Relaxed structures from a DFT study of Ni at the (10-12)[1-210] symmetric tilt grain boundary in hcp Ru

They can include metastable forms and reference structures, such as a clean host or a free molecule. Learned potentials proposed many of the starting structures, and made any amorphous part.

A slab (NiRu127), relaxed in r2SCAN with the first 24 atoms held:
128
Lattice="5.4082 6.3328 0 -5.4082 6.3328 0 0 0 37.48" pbc="T T F"
Ru -1.355 2.979 18.369
Ru 1.349 2.979 18.369
Ru -1.355 9.312 18.369
Ru 1.349 9.312 18.369
Ru -4.059 5.704 19.002
Ru -1.355 5.704 19.002
Ru 1.349 5.704 19.002
Ru 4.053 5.704 19.002
Ru -0.003 1.263 20.306
Ru -2.707 3.853 20.322
Ru -0.003 3.853 20.322
Ru 2.701 3.853 20.322
Ru -2.707 7.596 20.306
Ru -0.003 7.596 20.306
Ru 2.701 7.596 20.306
Ru -0.003 10.186 20.322
Ru -4.059 5.711 21.623
Ru -1.355 5.711 21.623
Ru 1.349 5.712 21.623
Ru 4.053 5.711 21.623
Ru -1.355 2.977 22.276
Ru 1.349 2.977 22.276
Ru -1.355 9.31 22.276
Ru 1.349 9.31 22.276
Ru -4.058 6.784 6.492
Ru -1.354 6.785 6.492
Ru 1.351 6.785 6.492
Ru 4.055 6.785 6.492
Ru 0 2.438 7.447
Ru -2.704 8.771 7.447
Ru 0 8.771 7.447
Ru 2.704 8.771 7.447
Ru -2.705 5.085 7.915
Ru -0.001 5.085 7.915
Ru 2.704 5.085 7.915
Ru -0.001 11.418 7.915
Ru -4.057 7.071 8.951
Ru -1.353 7.071 8.951
Ru 1.351 7.071 8.952
Ru 4.055 7.071 8.952
Ru -1.352 3.335 9.516
Ru 1.352 3.335 9.516
Ru -1.352 9.667 9.516
Ru 1.352 9.667 9.516
Ru -2.705 5.329 10.546
Ru -0.001 5.329 10.546
Ru 2.703 5.329 10.546
Ru -0.001 11.662 10.546
Ru -0.001 1.598 11.076
Ru -2.705 7.931 11.075
Ru -0.001 7.931 11.075
Ru 2.703 7.931 11.075
Ru -1.353 3.615 12.141
Ru 1.351 3.615 12.141
Ru -1.353 9.947 12.141
Ru 1.351 9.947 12.141
Ru -4.058 6.197 12.646
Ru -1.353 6.197 12.646
Ru 1.351 6.197 12.646
Ru 4.055 6.197 12.646
Ru -0.002 1.873 13.7
Ru -2.706 8.206 13.7
Ru -0.002 8.206 13.7
Ru 2.702 8.206 13.7
Ru -2.706 4.468 14.235
Ru -0.002 4.468 14.235
Ru 2.702 4.468 14.235
Ru -0.002 10.801 14.235
Ru -4.059 6.483 15.286
Ru -1.354 6.483 15.286
Ru 1.35 6.483 15.286
Ru 4.054 6.483 15.286
Ru -1.354 2.739 15.787
Ru 1.35 2.739 15.787
Ru -1.354 9.072 15.787
Ru 1.35 9.072 15.787
Ru -2.706 4.73 16.863
Ru -0.002 4.73 16.863
Ru 2.702 4.73 16.863
Ru -0.002 11.063 16.862
Ru -0.003 0.981 17.398
Ru -2.707 7.314 17.398
Ru -0.003 7.314 17.398
Ru 2.701 7.314 17.398
Ru -0.004 0.982 23.23
Ru -2.707 7.314 23.232
Ru -0.003 7.314 23.232
Ru 2.702 7.315 23.23
Ru -2.706 4.734 23.764
Ru -0.002 4.734 23.764
Ru 2.702 4.732 23.764
Ru -0.002 11.066 23.764
Ru -1.354 2.744 24.86
Ru 1.349 2.745 24.859
Ru -1.354 9.077 24.861
Ru 1.35 9.078 24.859
Ru -4.059 6.488 25.337
Ru -1.354 6.489 25.327
Ru 1.351 6.488 25.336
Ru 4.054 6.494 25.335
Ru -2.708 4.471 26.391
Ru -0.001 4.471 26.391
Ru 2.704 4.469 26.393
Ru -0.006 10.802 26.393
Ru -0.003 1.862 26.942
Ru -2.704 8.194 26.944
Ru -0.003 8.194 26.944
Ru 2.704 8.195 26.943
Ru -4.048 6.217 27.983
Ru -1.354 6.205 27.965
Ru 1.342 6.217 27.982
Ru 4.055 6.206 27.977
Ru -1.355 3.605 28.524
Ru 1.355 3.617 28.505
Ru 1.344 9.95 28.505
Ru -1.355 9.972 28.513
Ru -0.006 1.628 29.575
Ru -2.7 7.941 29.557
Ru -0.009 7.94 29.558
Ru 2.705 7.961 29.575
Ru -2.687 5.307 30.03
Ru -0.017 5.307 30.029
Ru 2.715 5.328 30.028
Ru -0.012 11.66 30.028
Ni -1.354 9.667 30.919
Ru -1.354 3.326 30.983
Ru 1.39 3.337 30.96
Ru 1.311 9.67 30.96

A slab (NiRu127), relaxed in r2SCAN with the first 24 atoms held:
128
Lattice="5.4082 6.3328 0 -5.4082 6.3328 0 0 0 37.48" pbc="T T F"
Ru -1.355 2.979 18.369
Ru 1.349 2.979 18.369
Ru -1.355 9.312 18.369
Ru 1.349 9.312 18.369
Ru -4.059 5.704 19.002
Ru -1.355 5.704 19.002
Ru 1.349 5.704 19.002
Ru 4.053 5.704 19.002
Ru -0.003 1.263 20.306
Ru -2.707 3.853 20.322
Ru -0.003 3.853 20.322
Ru 2.701 3.853 20.322
Ru -2.707 7.596 20.306
Ru -0.003 7.596 20.306
Ru 2.701 7.596 20.306
Ru -0.003 10.186 20.322
Ru -4.059 5.711 21.623
Ru -1.355 5.711 21.623
Ru 1.349 5.712 21.623
Ru 4.053 5.711 21.623
Ru -1.355 2.977 22.276
Ru 1.349 2.977 22.276
Ru -1.355 9.31 22.276
Ru 1.349 9.31 22.276
Ru -4.057 6.809 6.521
Ru -1.351 6.808 6.521
Ru 1.347 6.79 6.488
Ru 4.062 6.788 6.488
Ru 2.705 8.77 7.449
Ru 0.017 2.438 7.455
Ni -2.703 8.749 7.528
Ru -0.016 8.772 7.455
Ru -2.705 5.082 7.943
Ru -0.009 5.088 7.894
Ru 2.703 5.081 7.933
Ru 0.009 11.421 7.895
Ru 1.347 7.066 8.944
Ru 4.059 7.066 8.944
Ru -4.058 7.059 8.981
Ru -1.352 7.059 8.981
Ru -1.359 3.336 9.516
Ru 1.367 3.338 9.513
Ru -1.368 9.671 9.514
Ru 1.358 9.669 9.516
Ru -0.005 5.336 10.54
Ru 2.704 5.326 10.54
Ru 0.004 11.669 10.541
Ru -2.705 5.329 10.553
Ru -0.005 1.597 11.075
Ru -2.705 7.928 11.074
Ru 0.002 7.93 11.075
Ru 2.703 7.929 11.078
Ru -1.352 3.613 12.143
Ru 1.348 3.611 12.138
Ru -1.351 9.944 12.138
Ru 1.348 9.946 12.143
Ru -4.06 6.196 12.65
Ru -1.352 6.196 12.65
Ru 1.35 6.196 12.644
Ru 4.056 6.195 12.644
Ru -0.003 1.874 13.701
Ru -2.706 8.205 13.697
Ru -0.001 8.207 13.701
Ru 2.702 8.205 13.697
Ru -2.706 4.471 14.238
Ru -0.001 4.467 14.235
Ru 2.702 4.465 14.232
Ru -0.003 10.8 14.235
Ru -4.059 6.483 15.287
Ru -1.355 6.483 15.287
Ru 1.35 6.484 15.287
Ru 4.053 6.484 15.287
Ru -1.355 2.739 15.788
Ru 1.35 2.739 15.786
Ru -1.355 9.072 15.787
Ru 1.35 9.072 15.788
Ru -2.706 4.728 16.862
Ru -0.002 4.73 16.863
Ru 2.702 4.73 16.861
Ru -0.002 11.063 16.863
Ru -0.003 0.981 17.398
Ru -2.707 7.313 17.399
Ru -0.003 7.313 17.398
Ru 2.701 7.313 17.396
Ru -0.003 0.98 23.232
Ru -2.707 7.313 23.232
Ru -0.003 7.313 23.232
Ru 2.701 7.313 23.232
Ru -2.706 4.73 23.767
Ru -0.002 4.73 23.766
Ru 2.702 4.73 23.767
Ru -0.002 11.063 23.767
Ru -1.354 2.743 24.86
Ru 1.35 2.743 24.86
Ru -1.354 9.075 24.86
Ru 1.35 9.075 24.86
Ru -4.058 6.49 25.33
Ru -1.354 6.49 25.33
Ru 1.35 6.49 25.331
Ru 4.054 6.49 25.33
Ru -2.706 4.472 26.396
Ru -0.002 4.472 26.396
Ru 2.702 4.472 26.396
Ru -0.002 10.805 26.396
Ru -0.002 1.861 26.943
Ru -2.706 8.194 26.943
Ru -0.002 8.194 26.943
Ru 2.702 8.194 26.943
Ru -4.057 6.204 27.969
Ru -1.353 6.204 27.969
Ru 1.351 6.204 27.969
Ru 4.055 6.204 27.969
Ru -1.355 3.608 28.525
Ru 1.349 3.608 28.525
Ru -1.355 9.941 28.525
Ru 1.349 9.941 28.525
Ru -0.002 1.622 29.576
Ru -2.706 7.955 29.576
Ru -0.002 7.955 29.576
Ru 2.702 7.955 29.576
Ru -2.705 5.313 30.031
Ru -0.001 5.313 30.031
Ru 2.703 5.313 30.031
Ru -0.001 11.646 30.031
Ru -1.354 3.325 30.985
Ru 1.35 3.325 30.985
Ru -1.354 9.658 30.985
Ru 1.35 9.658 30.985
